Relaxed point defects in Gd2FeSbO7 (Imma)

Each is one defect in a periodic cell, named by the atoms that it adds and removes. Nearby atoms may have rearranged, and its site needn't be the most stable one. Unless it was free, the lattice is the bulk crystal's, which may come from another functional.

One interstitial O atom (Fe2Gd4O15Sb2), relaxed in r2SCAN+U with the lattice free:
23
Lattice="-7.3366 0.0007 0 -3.6679 -3.6949 -5.2618 -3.6679 -3.6949 5.2618" pbc="T T T"
Gd -11.022 -3.775 -5.048
O -8.859 -3.966 -3.984
O -5.848 -3.965 -3.984
Gd -9.171 -1.851 -2.555
Gd -5.535 -1.85 -2.555
O -7.352 -5.546 -2.298
O -9.585 -3.984 -1.356
O -5.119 -3.984 -1.356
O -7.353 -1.851 -1.212
O -7.352 -5.546 -0.873
O -3.685 -1.851 -0.734
Sb -11.021 -7.379 -0.001
Sb -11.02 -3.712 -0.001
Gd -7.352 -3.622 0.214
O -11.021 -5.546 0.829
O -9.514 -3.43 1.277
O -5.189 -3.432 1.278
O -7.352 -5.546 1.558
O -7.353 -1.851 1.784
Fe -5.622 -1.851 2.626
Fe -9.083 -1.85 2.626
O -8.789 -3.412 3.906
O -5.918 -3.413 3.906
